Relaxed structures: InAt3

In InAt3, one In atom in 8 was replaced by Mg or Hg. All runs used one cell of 32 atoms, in which the atoms and the lattice relaxed.

InAt3 (C2/m), relaxed in r2SCAN+D3(BJ) (our DFT code):
{"group": "C2/m", "cell": {"a": 7.484, "b": 12.973, "c": 7.493, "beta": 108.75}, "sites": [["At", "4i", 0.2361, 0, 0.2516], ["At", "8j", 0.2486, 0.1711, 0.7518], ["In", "4g", 0, 0.1669, 0]]}

InAt3 (C2/m), relaxed in rVV10 (our DFT code):
{"group": "C2/m", "cell": {"a": 7.53, "b": 13.063, "c": 7.414, "beta": 108.98}, "sites": [["At", "4i", 0.2459, 0, 0.2614], ["At", "8j", 0.2495, 0.1679, 0.7431], ["In", "4g", 0, 0.167, 0]]}

InAt3 (C2/m), relaxed in HSE06+D3(BJ) (VASP):
{"group": "C2/m", "cell": {"a": 7.28, "b": 12.665, "c": 7.221, "beta": 108.78}, "sites": [["At", "4i", 0.2461, 0, 0.2579], ["At", "8j", 0.2498, 0.3323, 0.2552], ["In", "4g", 0, 0.167, 0]]}

Mg substituting for In in InAt3 (C2/m), 1 in 8, relaxed in r2SCAN+D3(BJ) (our DFT code):
32
Lattice="6.1914 6.5025 -6.9743 -6.1914 6.5025 6.9743 8.7637 -6.5025 6.907" pbc="T T T"
At 9.944 2.23 -1.806
At 6.216 4.285 -1.779
At 2.563 6.513 -1.786
At 2.482 2.227 -1.739
In 0.027 2.145 0.009
In 7.45 2.145 -0.043
In 3.739 4.417 -0.017
Mg 3.739 8.64 -0.017
In 0.061 10.81 0.008
At 8.652 -0.006 1.701
At 4.996 2.227 1.705
At 12.488 2.23 1.705
At 1.262 4.285 1.745
At 8.754 4.266 1.712
At 1.284 8.706 1.731
At 1.175 -0.007 1.801
At 4.915 6.513 1.753
At 0.111 6.496 5.14
At 7.488 -2.237 5.161
At 3.854 0.012 5.166
At 0.002 2.203 5.209
At 7.48 2.226 5.153
At -3.708 4.267 5.234
At 3.734 4.297 5.188
At 7.589 6.497 5.172
In 5.025 -2.147 6.924
In 5.025 2.19 6.924
In 1.225 4.308 6.933
At 6.196 0.012 8.682
At 2.57 2.226 8.695
At -1.197 4.267 8.681
At 6.315 4.297 8.66

Mg substituting for In in InAt3 (C2/m), 1 in 8, relaxed in rVV10 (our DFT code):
32
Lattice="6.2189 6.5522 -6.9127 -6.2189 6.5522 6.9127 8.8171 -6.5522 6.8588" pbc="T T T"
At 2.531 2.2 -1.783
At 10.027 2.202 -1.832
At 6.289 4.361 -1.813
At 2.541 6.58 -1.814
In 0.028 2.167 0
In 7.49 2.167 -0.027
In 3.759 4.447 -0.013
Mg 3.759 8.712 -0.013
In 0.07 10.88 0.003
At 1.225 -0.003 1.835
At 8.743 -0.011 1.751
At 4.987 2.2 1.756
At 12.527 2.202 1.751
At 8.777 4.342 1.773
At 1.229 4.361 1.786
At 4.977 6.58 1.787
At 1.279 8.714 1.758
At 7.547 2.2 5.049
At 7.558 -2.21 5.059
At 3.827 0.015 5.078
At 0.02 2.162 5.127
At -3.678 4.327 5.137
At 3.782 4.386 5.096
At 0.074 6.549 5.051
At 7.592 6.542 5.081
In 5.058 -2.161 6.872
In 5.058 2.221 6.872
In 1.229 4.328 6.883
At 6.335 4.386 8.649
At 6.289 0.015 8.666
At 2.569 2.2 8.695
At -1.242 4.327 8.661

Mg substituting for In in InAt3 (C2/m), 1 in 8, relaxed in HSE06+D3(BJ) (VASP):
32
Lattice="6.0053 6.3431 -6.7189 -6.0053 6.3431 6.7189 8.5354 -6.3431 6.6852" pbc="T T T"
At 9.694 2.132 -1.768
At 2.442 2.137 -1.718
At 6.077 4.224 -1.746
At 2.429 6.364 -1.749
In 0.024 2.097 0.002
In 7.246 2.097 -0.019
In 3.635 4.316 -0.008
Mg 3.635 8.43 -0.008
In 0.064 10.535 0.005
At 8.476 -0.01 1.692
At 4.828 2.137 1.701
At 12.117 2.132 1.717
At 1.194 4.224 1.729
At 8.491 4.2 1.722
At 4.841 6.364 1.732
At 1.232 8.442 1.718
At 1.205 -0.004 1.77
At 7.314 -2.143 4.946
At 7.309 2.124 4.938
At 0.06 6.339 4.933
At 3.691 0.014 4.963
At 0.033 2.099 4.984
At -3.561 4.196 4.993
At 3.667 4.239 4.97
At 7.33 6.334 4.976
In 4.9 -2.094 6.694
In 4.9 2.143 6.694
In 1.201 4.192 6.697
At 6.109 0.014 8.425
At 2.491 2.124 8.449
At -1.18 4.196 8.428
At 6.133 4.239 8.417

Hg substituting for In in InAt3 (C2/m), 1 in 8, relaxed in r2SCAN+D3(BJ) (our DFT code) (doubtful):
32
Lattice="6.1831 6.4607 -7.0578 -6.1831 6.4607 7.0578 8.7935 -6.4607 7.0276" pbc="T T T"
At 9.962 2.216 -1.798
At 6.217 4.263 -1.767
At 2.547 6.41 -1.82
At 2.476 2.185 -1.74
In 0.005 2.15 0.015
In 7.484 2.15 -0.03
In 3.744 4.349 -0.008
Hg 3.744 8.609 -0.008
In 0.038 10.735 0.015
At 8.669 0.002 1.741
At 5.012 2.185 1.725
At 8.76 4.256 1.743
At 1.159 0.003 1.814
At 12.503 2.216 1.752
At 1.271 4.263 1.752
At 4.941 6.41 1.805
At 1.239 8.659 1.778
At 0.146 6.463 5.229
At 7.522 -2.205 5.269
At 3.871 0.004 5.264
At 0.067 2.198 5.264
At 7.506 2.202 5.268
At -3.752 4.312 5.282
At 3.762 4.261 5.274
At 7.613 6.463 5.271
In 5.049 -2.16 7.035
In 5.049 2.178 7.035
In 1.267 4.274 7.027
At 6.228 0.004 8.807
At 2.593 2.202 8.802
At -1.126 4.312 8.819
At 6.337 4.261 8.797

Hg substituting for In in InAt3 (C2/m), 1 in 8, relaxed in rVV10 (our DFT code):
32
Lattice="6.2268 6.5427 -6.9349 -6.2268 6.5427 6.9349 8.8516 -6.5427 6.9016" pbc="T T T"
At 2.526 6.489 -1.874
At 2.531 2.165 -1.766
At 10.044 2.221 -1.845
At 6.295 4.353 -1.805
In 0.004 2.169 0.003
In 7.535 2.169 -0.02
In 3.77 4.429 -0.008
Hg 3.77 8.71 -0.008
In 0.049 10.866 0.001
At 5.008 2.165 1.75
At 8.803 0.002 1.762
At 12.574 2.221 1.795
At 8.796 4.349 1.78
At 1.245 4.353 1.788
At 1.22 8.72 1.807
At 1.203 0 1.854
At 5.013 6.489 1.858
At 7.595 -2.194 5.105
At 3.845 0.007 5.109
At 0.092 2.178 5.111
At 7.58 2.188 5.087
At -3.74 4.413 5.123
At 3.814 4.36 5.121
At 0.109 6.543 5.065
At 7.588 6.544 5.123
In 5.082 -2.189 6.91
In 5.082 2.214 6.91
In 1.263 4.323 6.917
At 6.319 0.007 8.71
At 2.584 2.188 8.733
At -1.174 4.413 8.73
At 6.35 4.36 8.699

Hg substituting for In in InAt3 (C2/m), 1 in 8, relaxed in HSE06+D3(BJ) (our DFT code):
32
Lattice="6.0505 6.3432 -6.8095 -6.0505 6.3432 6.8095 8.5516 -6.3432 6.7336" pbc="T T T"
At 9.725 2.145 -1.806
At 6.091 4.227 -1.752
At 2.438 6.298 -1.823
At 2.44 2.105 -1.732
In 0.006 2.099 0.006
In 7.295 2.099 -0.043
In 3.651 4.287 -0.019
Hg 3.651 8.437 -0.019
In 0.041 10.538 0.013
At 8.515 -0.007 1.687
At 4.862 2.105 1.694
At 12.178 2.145 1.692
At 1.211 4.227 1.714
At 8.529 4.207 1.707
At 1.18 0.002 1.787
At 4.863 6.298 1.785
At 1.188 8.473 1.76
At 7.324 -2.136 4.988
At 3.7 0.001 5.015
At 0.062 2.13 5.012
At 7.32 2.122 4.983
At 3.673 4.224 5.011
At 0.07 6.345 4.984
At 7.338 6.336 5.008
At -3.637 4.281 5.051
In 4.901 -2.12 6.753
In 4.901 2.146 6.753
In 1.21 4.195 6.759
At 6.102 0.001 8.491
At 2.482 2.122 8.522
At 6.129 4.224 8.494
At -1.163 4.281 8.53
